Relaxed structures: F-43m AlP(111)A on R-3m RbTmO2(10-14)

8 cells of AlP(111)A on 4 of RbTmO2(10-14), with [10-1] along [20-2-1]; the film is strained by +1.7% and −2.1% in the plane and +0.2% along its normal. The learned potential PET-MAD placed the film on the substrate, for up to three pairs of terminations. DFT then relaxed up to 6 Å on each side of the interface, with the rest of the substrate held and the rest of the film rigid, and the same atoms of each slab alone.

The interface (56 Al, 64 O, 56 P, 32 Rb and 32 Tm atoms), relaxed in r2SCAN+rVV10:
240
Lattice="0 7.5617 0 -13.6131 0 0 0 0 56" pbc="T T F"
Rb -11.904 4.292 7.436
Rb -8.501 4.292 7.436
Rb -5.098 4.292 7.436
Rb -1.694 4.292 7.436
O -10.213 6.624 7.751
O -6.81 6.624 7.751
O -3.406 6.624 7.751
O -0.003 6.624 7.751
Tm -11.913 0.462 8.026
Tm -8.509 0.462 8.026
Tm -5.106 0.462 8.026
Tm -1.703 0.462 8.026
O -10.211 2.032 8.134
O -6.808 2.032 8.134
O -3.405 2.032 8.134
O -0.001 2.032 8.134
O -11.912 0.632 10.211
O -8.509 0.632 10.211
O -5.105 0.632 10.211
O -1.702 0.632 10.211
Tm -10.21 2.183 10.418
Tm -6.807 2.183 10.418
Tm -3.404 2.183 10.418
Tm -0.001 2.183 10.418
Rb -13.611 5.848 10.419
Rb -10.207 5.848 10.419
Rb -6.804 5.848 10.419
Rb -3.401 5.848 10.419
O -11.913 3.636 10.707
O -8.509 3.636 10.707
O -5.106 3.636 10.707
O -1.703 3.636 10.707
O -10.21 2.214 12.773
O -6.807 2.214 12.773
O -3.403 2.214 12.773
O 0 2.214 12.773
Tm -11.912 3.684 13.028
Tm -8.508 3.684 13.028
Tm -5.105 3.684 13.028
Tm -1.702 3.684 13.028
Rb -11.912 7.465 13.028
Rb -8.508 7.465 13.028
Rb -5.105 7.465 13.028
Rb -1.702 7.465 13.028
O -10.21 5.154 13.284
O -6.807 5.154 13.284
O -3.403 5.154 13.284
O 0 5.154 13.284
O -11.912 3.746 15.291
O -8.508 3.746 15.291
O -5.105 3.746 15.291
O -1.702 3.746 15.291
Rb -10.21 1.435 15.546
Rb -6.807 1.435 15.546
Rb -3.403 1.435 15.546
Rb 0 1.435 15.546
Tm -10.21 5.216 15.546
Tm -6.807 5.216 15.546
Tm -3.403 5.216 15.546
Tm 0 5.216 15.546
O -11.912 6.686 15.802
O -8.508 6.686 15.802
O -5.105 6.686 15.802
O -1.702 6.686 15.802
O -10.21 5.277 17.809
O -6.807 5.277 17.809
O -3.403 5.277 17.809
O 0 5.277 17.809
Rb -11.912 2.967 18.064
Rb -8.508 2.967 18.064
Rb -5.105 2.967 18.064
Rb -1.702 2.967 18.064
Tm -11.912 6.748 18.064
Tm -8.508 6.748 18.064
Tm -5.105 6.748 18.064
Tm -1.702 6.748 18.064
O -10.21 0.656 18.32
O -6.807 0.656 18.32
O -3.403 0.656 18.32
O 0 0.656 18.32
O -11.912 6.809 20.327
O -8.508 6.809 20.327
O -5.105 6.809 20.327
O -1.702 6.809 20.327
Tm -10.21 0.718 20.582
Tm -6.807 0.718 20.582
Tm -3.403 0.718 20.582
Tm 0 0.718 20.582
Rb -10.21 4.498 20.582
Rb -6.807 4.498 20.582
Rb -3.403 4.498 20.582
Rb 0 4.498 20.582
O -11.912 2.188 20.838
O -8.508 2.188 20.838
O -5.105 2.188 20.838
O -1.702 2.188 20.838
O -13.59 0.792 22.835
O -10.23 0.803 22.845
O -6.821 0.8 22.836
O -3.382 0.785 22.837
Tm -11.895 2.228 23.029
Tm -5.125 2.237 23.105
Tm -1.705 2.234 23.098
Tm -8.508 2.274 23.136
Rb -8.523 6.037 23.062
Rb -1.744 6.059 23.175
Rb -11.867 6.039 23.269
Rb -5.107 6.086 23.265
O -6.773 3.73 23.353
O -3.392 3.731 23.432
O -13.529 3.719 23.472
O -10.308 3.659 23.539
O -1.651 2.294 25.242
O -5.143 2.305 25.317
O -8.465 2.355 25.311
O -8.451 5.19 25.52
Tm -3.41 3.579 25.635
Tm -6.834 3.792 25.628
Rb -6.898 0.067 25.653
Tm -13.598 3.693 25.67
Rb -0.234 7.534 25.66
Rb -10.173 0.088 25.784
Tm -10.025 3.838 25.81
Rb -3.409 0.133 26.041
O -11.971 2.257 26.016
O -5.015 5.206 26.141
O -11.908 5.286 26.077
O -1.715 4.898 26.241
Al -12.019 1.962 27.87
Al -11.935 5.746 27.881
Al -1.851 4.587 28.05
Al -5.106 5.521 27.955
P -2.908 2.365 28.399
P -13.197 0.078 28.527
Al -5.204 2.229 28.508
P -9.764 2.29 28.502
P -13.228 3.918 28.642
P -6.695 3.945 28.572
P -9.66 5.714 28.562
P -6.317 0.121 28.679
Al -8.713 0.244 28.722
P -3.086 6.33 28.781
Al -2.999 2.209 30.834
Al -13.217 0.192 30.875
Al -9.897 2.178 30.896
Al -6.495 4.007 30.941
Al -9.885 5.896 30.91
Al -13.287 3.992 31.019
Al -3.096 5.948 31.037
Al -6.398 0.208 31.075
P -7.648 2.108 31.745
P -0.804 2.072 31.735
P -11.004 0.253 31.751
P -4.17 0.339 31.79
P -11.04 4.035 31.766
P -4.241 4.02 31.76
P -7.64 5.897 31.765
P -0.817 5.91 31.763
Al -11.044 0.245 34.127
Al -4.238 0.245 34.127
Al -7.641 2.135 34.127
Al -0.834 2.135 34.127
Al -11.044 4.026 34.127
Al -4.238 4.026 34.127
Al -7.641 5.916 34.127
Al -0.834 5.916 34.127
P -8.799 0.245 34.921
P -1.992 0.245 34.921
P -12.202 2.136 34.921
P -5.396 2.136 34.921
P -8.799 4.026 34.921
P -1.992 4.026 34.921
P -12.202 5.916 34.921
P -5.396 5.916 34.921
Al -8.775 0.245 37.287
Al -1.969 0.245 37.287
Al -12.179 2.135 37.287
Al -5.372 2.135 37.287
Al -8.775 4.026 37.287
Al -1.969 4.026 37.287
Al -12.179 5.916 37.287
Al -5.372 5.916 37.287
P -13.337 0.245 38.081
P -6.53 0.245 38.081
P -9.933 2.136 38.081
P -3.127 2.136 38.081
P -13.337 4.026 38.081
P -6.53 4.026 38.081
P -9.933 5.916 38.081
P -3.127 5.916 38.081
Al -13.313 0.245 40.447
Al -6.507 0.245 40.447
Al -9.91 2.135 40.447
Al -3.103 2.135 40.447
Al -13.313 4.026 40.447
Al -6.507 4.026 40.447
Al -9.91 5.916 40.447
Al -3.103 5.916 40.447
P -11.068 0.245 41.241
P -4.261 0.245 41.241
P -7.665 2.136 41.241
P -0.858 2.136 41.241
P -11.068 4.026 41.241
P -4.261 4.026 41.241
P -7.665 5.916 41.241
P -0.858 5.916 41.241
Al -11.044 0.245 43.608
Al -4.238 0.245 43.608
Al -7.641 2.135 43.608
Al -0.834 2.135 43.608
Al -11.044 4.026 43.608
Al -4.238 4.026 43.608
Al -7.641 5.916 43.608
Al -0.834 5.916 43.608
P -8.809 0.24 44.334
P -2.003 0.251 44.335
P -5.4 2.136 44.338
P -8.81 4.032 44.335
P -2.002 4.021 44.334
P -12.206 5.917 44.338
P -12.201 2.137 44.562
P -5.394 5.918 44.562
Al -8.92 0.094 46.67
Al -2.117 0.405 46.672
Al -5.288 2.14 46.681
Al -2.114 3.875 46.67
Al -8.923 4.186 46.672
Al -12.095 5.921 46.681
Al -12.206 2.144 47.031
Al -5.399 5.925 47.031
P -13.455 0.182 47.545
P -6.65 0.323 47.548
P -6.649 3.963 47.545
P -13.456 4.104 47.548
P -9.849 2.137 47.569
P -3.043 5.918 47.569
P -3.211 2.141 47.723
P -10.017 5.921 47.723
Al -7.716 2.142 48.458
Al -0.909 5.923 48.458

The strained slab of F-43m AlP(111)A alone (56 Al and 56 P atoms), relaxed in r2SCAN+rVV10:
112
Lattice="0 7.5617 0 -13.6131 0 0 0 0 33.6" pbc="T T F"
Al -8.83 0.278 6.806
Al -11.979 2.032 6.815
Al -5.172 2.301 6.814
Al -2.023 4.057 6.806
Al -5.172 5.811 6.814
Al -11.978 6.083 6.814
P -13.429 0.276 6.857
P -6.422 0.276 6.924
P -2.908 1.945 6.866
P -9.716 2.389 6.867
P -13.229 4.058 6.925
P -6.622 4.056 6.856
P -9.714 5.728 6.866
P -2.909 6.168 6.866
Al -13.256 0.277 9.238
Al -9.839 2.177 9.241
Al -3.033 2.158 9.24
Al -6.449 4.057 9.238
Al -9.839 5.939 9.24
Al -3.033 5.957 9.241
Al -6.441 0.277 9.348
Al -13.247 4.058 9.348
P -11.007 0.277 10.085
P -4.192 0.277 10.093
P -7.61 2.177 10.091
P -0.804 2.157 10.091
P -10.998 4.058 10.093
P -4.2 4.058 10.085
P -7.61 5.938 10.091
P -0.803 5.959 10.091
Al -11.025 0.277 12.456
Al -4.219 0.277 12.456
Al -7.622 2.168 12.456
Al -0.815 2.168 12.456
Al -11.025 4.058 12.456
Al -4.219 4.058 12.456
Al -7.622 5.949 12.456
Al -0.815 5.949 12.456
P -8.78 0.278 13.25
P -1.973 0.278 13.25
P -12.183 2.168 13.25
P -5.377 2.168 13.25
P -8.78 4.059 13.25
P -1.973 4.059 13.25
P -12.183 5.949 13.25
P -5.377 5.949 13.25
Al -8.756 0.277 15.617
Al -1.95 0.277 15.617
Al -12.16 2.168 15.617
Al -5.353 2.168 15.617
Al -8.756 4.058 15.617
Al -1.95 4.058 15.617
Al -12.16 5.949 15.617
Al -5.353 5.949 15.617
P -13.318 0.278 16.41
P -6.511 0.278 16.41
P -9.914 2.168 16.41
P -3.108 2.168 16.41
P -13.318 4.059 16.41
P -6.511 4.059 16.41
P -9.914 5.949 16.41
P -3.108 5.949 16.41
Al -13.294 0.277 18.777
Al -6.488 0.277 18.777
Al -9.891 2.168 18.777
Al -3.084 2.168 18.777
Al -13.294 4.058 18.777
Al -6.488 4.058 18.777
Al -9.891 5.949 18.777
Al -3.084 5.949 18.777
P -11.049 0.278 19.57
P -4.242 0.278 19.57
P -7.646 2.168 19.57
P -0.839 2.168 19.57
P -11.049 4.059 19.57
P -4.242 4.059 19.57
P -7.646 5.949 19.57
P -0.839 5.949 19.57
Al -11.025 0.277 21.937
Al -4.219 0.277 21.937
Al -7.622 2.168 21.937
Al -0.815 2.168 21.937
Al -11.025 4.058 21.937
Al -4.219 4.058 21.937
Al -7.622 5.949 21.937
Al -0.815 5.949 21.937
P -8.79 0.273 22.664
P -1.984 0.283 22.665
P -5.381 2.169 22.667
P -8.791 4.064 22.665
P -1.983 4.054 22.664
P -12.187 5.95 22.667
P -12.182 2.169 22.892
P -5.376 5.95 22.892
Al -8.901 0.127 24.999
Al -2.098 0.438 25.001
Al -5.269 2.173 25.011
Al -2.095 3.908 24.999
Al -8.904 4.219 25.001
Al -12.075 5.953 25.011
Al -12.187 2.177 25.361
Al -5.38 5.958 25.361
P -13.436 0.215 25.874
P -6.631 0.356 25.877
P -9.83 2.17 25.898
P -6.63 3.996 25.874
P -13.437 4.137 25.877
P -3.024 5.951 25.898
P -3.192 2.173 26.052
P -9.998 5.954 26.052
Al -7.697 2.174 26.787
Al -0.89 5.955 26.787

The interface (56 Al, 64 O, 56 P, 32 Rb and 32 Tm atoms), relaxed in r2SCAN+rVV10:
240
Lattice="0 7.5617 0 -13.6131 0 0 0 0 56" pbc="T T F"
Rb -11.904 4.292 6.848
Rb -8.501 4.292 6.848
Rb -5.098 4.292 6.848
Rb -1.694 4.292 6.848
O -10.213 6.624 7.163
O -6.81 6.624 7.163
O -3.406 6.624 7.163
O -0.003 6.624 7.163
Tm -11.913 0.462 7.438
Tm -8.509 0.462 7.438
Tm -5.106 0.462 7.438
Tm -1.703 0.462 7.438
O -10.211 2.032 7.546
O -6.808 2.032 7.546
O -3.405 2.032 7.546
O -0.001 2.032 7.546
O -11.912 0.632 9.623
O -8.509 0.632 9.623
O -5.105 0.632 9.623
O -1.702 0.632 9.623
Tm -10.21 2.183 9.831
Tm -6.807 2.183 9.831
Tm -3.404 2.183 9.831
Tm -0.001 2.183 9.831
Rb -13.611 5.848 9.831
Rb -10.207 5.848 9.831
Rb -6.804 5.848 9.831
Rb -3.401 5.848 9.831
O -11.913 3.636 10.119
O -8.509 3.636 10.119
O -5.106 3.636 10.119
O -1.703 3.636 10.119
O -10.21 2.214 12.185
O -6.807 2.214 12.185
O -3.403 2.214 12.185
O 0 2.214 12.185
Tm -11.912 3.684 12.44
Tm -8.508 3.684 12.44
Tm -5.105 3.684 12.44
Tm -1.702 3.684 12.44
Rb -11.912 7.465 12.44
Rb -8.508 7.465 12.44
Rb -5.105 7.465 12.44
Rb -1.702 7.465 12.44
O -10.21 5.154 12.696
O -6.807 5.154 12.696
O -3.403 5.154 12.696
O 0 5.154 12.696
O -11.912 3.746 14.703
O -8.508 3.746 14.703
O -5.105 3.746 14.703
O -1.702 3.746 14.703
Rb -10.21 1.435 14.958
Rb -6.807 1.435 14.958
Rb -3.403 1.435 14.958
Rb 0 1.435 14.958
Tm -10.21 5.216 14.958
Tm -6.807 5.216 14.958
Tm -3.403 5.216 14.958
Tm 0 5.216 14.958
O -11.912 6.686 15.214
O -8.508 6.686 15.214
O -5.105 6.686 15.214
O -1.702 6.686 15.214
O -10.21 5.277 17.221
O -6.807 5.277 17.221
O -3.403 5.277 17.221
O 0 5.277 17.221
Rb -11.912 2.967 17.476
Rb -8.508 2.967 17.476
Rb -5.105 2.967 17.476
Rb -1.702 2.967 17.476
Tm -11.912 6.748 17.476
Tm -8.508 6.748 17.476
Tm -5.105 6.748 17.476
Tm -1.702 6.748 17.476
O -10.21 0.656 17.732
O -6.807 0.656 17.732
O -3.403 0.656 17.732
O 0 0.656 17.732
O -11.912 6.809 19.739
O -8.508 6.809 19.739
O -5.105 6.809 19.739
O -1.702 6.809 19.739
Tm -10.21 0.718 19.994
Tm -6.807 0.718 19.994
Tm -3.403 0.718 19.994
Tm 0 0.718 19.994
Rb -10.21 4.498 19.994
Rb -6.807 4.498 19.994
Rb -3.403 4.498 19.994
Rb 0 4.498 19.994
O -11.912 2.188 20.25
O -8.508 2.188 20.25
O -5.105 2.188 20.25
O -1.702 2.188 20.25
O -3.392 0.798 22.248
O -13.594 0.804 22.253
O -10.219 0.795 22.273
O -6.806 0.794 22.259
Tm -11.913 2.22 22.537
Tm -8.477 2.213 22.494
Tm -5.095 2.239 22.51
Tm -1.715 2.211 22.492
Rb -8.488 6.107 22.537
Rb -5.09 6.122 22.522
Rb -1.701 6.129 22.575
O -6.811 3.716 22.722
Rb -11.929 6.162 22.686
O -13.589 3.747 22.817
O -10.223 3.748 22.802
O -3.374 3.741 22.751
O -8.527 2.326 24.731
O -1.686 2.32 24.708
O -5.05 2.379 24.691
O -11.906 2.393 24.82
Tm -10.081 3.744 24.902
Tm -0.134 3.74 24.931
Tm -6.757 3.912 24.895
Tm -3.412 3.881 24.899
O -8.544 5.231 25.126
O -5.072 5.273 25.106
O -1.638 5.249 25.156
Rb -3.4 0.133 25.499
Rb -6.745 0.162 25.454
Rb -10.107 0.129 25.556
O -11.89 5.203 25.756
Rb -0.08 0.284 25.903
P -12.005 5.107 27.375
P -6.491 3.05 27.568
P -2.036 3.163 28.038
Al -0.624 4.987 28.694
Al -4.373 3.16 28.769
Al -7.45 4.723 29.026
Al -7.47 1.488 29.109
Al -11.182 3.334 29.111
Al -11.145 6.702 29.101
P -8.67 6.86 29.484
P -12.254 1.263 29.633
Al -4.066 6.887 29.732
P -1.772 6.952 29.686
Al -1.118 1.774 29.762
P -8.942 3.14 29.943
P -5.227 1.263 29.978
P -5.263 4.982 29.976
P -12.368 4.993 30.205
Al -8.62 6.824 32.022
Al -12.024 1.18 32.096
Al -1.721 2.805 32.114
Al -1.817 6.723 32.165
Al -5.218 1.139 32.341
Al -8.735 3.051 32.283
Al -5.18 4.897 32.327
Al -12.083 4.945 32.477
P -9.806 1.088 32.978
P -6.444 3.031 33.033
P -2.898 4.769 32.969
P -9.788 4.999 33.034
P -6.422 6.791 33.011
P -13.225 6.899 33.038
P -2.984 1.032 33.063
P -13.168 2.986 33.093
Al -9.819 1.111 35.399
Al -3.012 1.111 35.399
Al -13.222 3.001 35.399
Al -6.415 3.001 35.399
Al -9.819 4.892 35.399
Al -3.012 4.892 35.399
Al -13.222 6.782 35.399
Al -6.415 6.782 35.399
P -7.573 1.111 36.192
P -0.767 1.111 36.192
P -10.976 3.002 36.192
P -4.17 3.002 36.192
P -7.573 4.892 36.192
P -0.767 4.892 36.192
P -10.976 6.783 36.192
P -4.17 6.783 36.192
Al -7.55 1.111 38.559
Al -0.743 1.111 38.559
Al -10.953 3.001 38.559
Al -4.146 3.001 38.559
Al -7.55 4.892 38.559
Al -0.743 4.892 38.559
Al -10.953 6.782 38.559
Al -4.146 6.782 38.559
P -12.111 1.111 39.352
P -5.304 1.111 39.352
P -8.708 3.002 39.352
P -1.901 3.002 39.352
P -12.111 4.892 39.352
P -5.304 4.892 39.352
P -8.708 6.783 39.352
P -1.901 6.783 39.352
Al -12.087 1.111 41.719
Al -5.281 1.111 41.719
Al -8.684 3.001 41.719
Al -1.877 3.001 41.719
Al -12.087 4.892 41.719
Al -5.281 4.892 41.719
Al -8.684 6.782 41.719
Al -1.877 6.782 41.719
P -9.842 1.111 42.513
P -3.035 1.111 42.513
P -13.245 3.002 42.513
P -6.439 3.002 42.513
P -9.842 4.892 42.513
P -3.035 4.892 42.513
P -13.245 6.783 42.513
P -6.439 6.783 42.513
Al -9.862 1.116 44.878
Al -3.034 1.118 44.883
Al -13.274 2.991 44.885
Al -6.467 3.024 44.884
Al -9.841 4.899 44.883
Al -3.056 4.897 44.878
Al -13.273 6.805 44.884
Al -6.467 6.772 44.885
P -7.598 1.119 45.678
P -0.815 1.117 45.65
P -11.035 3.03 45.673
P -4.229 2.986 45.674
P -7.622 4.898 45.65
P -0.792 4.899 45.678
P -11.036 6.767 45.674
P -4.228 6.811 45.673
Al -8.13 1.119 47.984
Al -0.836 1.121 48.027
Al -10.812 2.63 47.998
Al -4.009 3.387 47.997
Al -7.643 4.902 48.027
Al -1.323 4.9 47.984
Al -4.006 6.411 47.998
Al -10.816 7.168 47.997
P -12.246 1.119 48.979
P -1.981 2.962 49
P -8.786 3.058 48.997
P -5.44 4.9 48.979
P -8.787 6.742 49
P -1.979 6.839 48.997

The strained slab of F-43m AlP(111)A alone (56 Al and 56 P atoms), relaxed in r2SCAN+rVV10:
112
Lattice="0 7.5617 0 -13.6131 0 0 0 0 35.84" pbc="T T F"
P -12.036 5.046 7.074
P -6.383 3.21 7.178
Al -7.43 1.593 8.68
Al -4.514 3.209 8.689
Al -7.393 4.822 8.702
Al -11.05 6.61 8.715
Al -11.148 3.545 8.814
Al -0.193 5.021 8.766
Al -0.682 1.386 9.243
P -8.61 6.953 9.171
P -1.924 3.324 9.338
P -11.991 1.299 9.387
P -1.694 6.88 9.506
Al -4.011 6.978 9.455
P -8.872 3.226 9.62
P -5.271 1.276 9.748
P -5.264 5.123 9.771
P -12.036 5.141 10.24
Al -8.655 6.983 11.699
Al -1.865 3.241 11.837
Al -12.005 1.328 11.854
Al -8.728 3.198 11.966
Al -1.798 6.965 11.979
Al -5.241 1.299 12.091
Al -5.264 5.106 12.107
Al -12.042 5.088 12.457
P -9.807 1.257 12.731
P -2.966 1.327 12.749
P -13.27 3.127 12.798
P -6.454 3.194 12.789
P -9.725 5.144 12.831
P -2.989 5.094 12.779
P -6.48 6.991 12.784
P -13.217 7.074 12.833
Al -9.836 1.315 15.157
Al -3.03 1.315 15.157
Al -13.24 3.205 15.157
Al -6.433 3.205 15.157
Al -9.836 5.095 15.157
Al -3.03 5.095 15.157
Al -13.24 6.986 15.157
Al -6.433 6.986 15.157
P -7.591 1.315 15.95
P -0.784 1.315 15.95
P -10.994 3.205 15.95
P -4.188 3.205 15.95
P -7.591 5.096 15.95
P -0.784 5.096 15.95
P -10.994 6.986 15.95
P -4.188 6.986 15.95
Al -7.568 1.315 18.317
Al -0.761 1.315 18.317
Al -10.971 3.205 18.317
Al -4.164 3.205 18.317
Al -7.568 5.095 18.317
Al -0.761 5.095 18.317
Al -10.971 6.986 18.317
Al -4.164 6.986 18.317
P -12.129 1.315 19.11
P -5.322 1.315 19.11
P -8.726 3.205 19.11
P -1.919 3.205 19.11
P -12.129 5.096 19.11
P -5.322 5.096 19.11
P -8.726 6.986 19.11
P -1.919 6.986 19.11
Al -12.105 1.315 21.477
Al -5.299 1.315 21.477
Al -8.702 3.205 21.477
Al -1.895 3.205 21.477
Al -12.105 5.095 21.477
Al -5.299 5.095 21.477
Al -8.702 6.986 21.477
Al -1.895 6.986 21.477
P -9.86 1.315 22.271
P -3.053 1.315 22.271
P -13.263 3.205 22.271
P -6.457 3.205 22.271
P -9.86 5.096 22.271
P -3.053 5.096 22.271
P -13.263 6.986 22.271
P -6.457 6.986 22.271
Al -9.88 1.32 24.636
Al -3.052 1.322 24.641
Al -13.292 3.195 24.643
Al -6.485 3.228 24.642
Al -9.859 5.103 24.641
Al -3.074 5.101 24.636
Al -13.291 7.009 24.642
Al -6.485 6.976 24.643
P -7.616 1.322 25.436
P -0.833 1.321 25.408
P -11.053 3.234 25.431
P -4.247 3.19 25.432
P -7.64 5.102 25.408
P -0.81 5.103 25.436
P -11.054 6.971 25.432
P -4.246 7.015 25.431
Al -8.148 1.323 27.742
Al -1.341 5.104 27.742
Al -0.854 1.324 27.785
Al -10.83 2.834 27.756
Al -4.027 3.591 27.755
Al -7.661 5.105 27.785
Al -4.024 6.615 27.756
Al -10.833 7.372 27.755
P -12.264 1.323 28.737
P -5.457 5.104 28.737
P -1.999 3.165 28.758
P -8.803 3.262 28.755
P -8.805 6.946 28.758
P -1.997 7.042 28.755
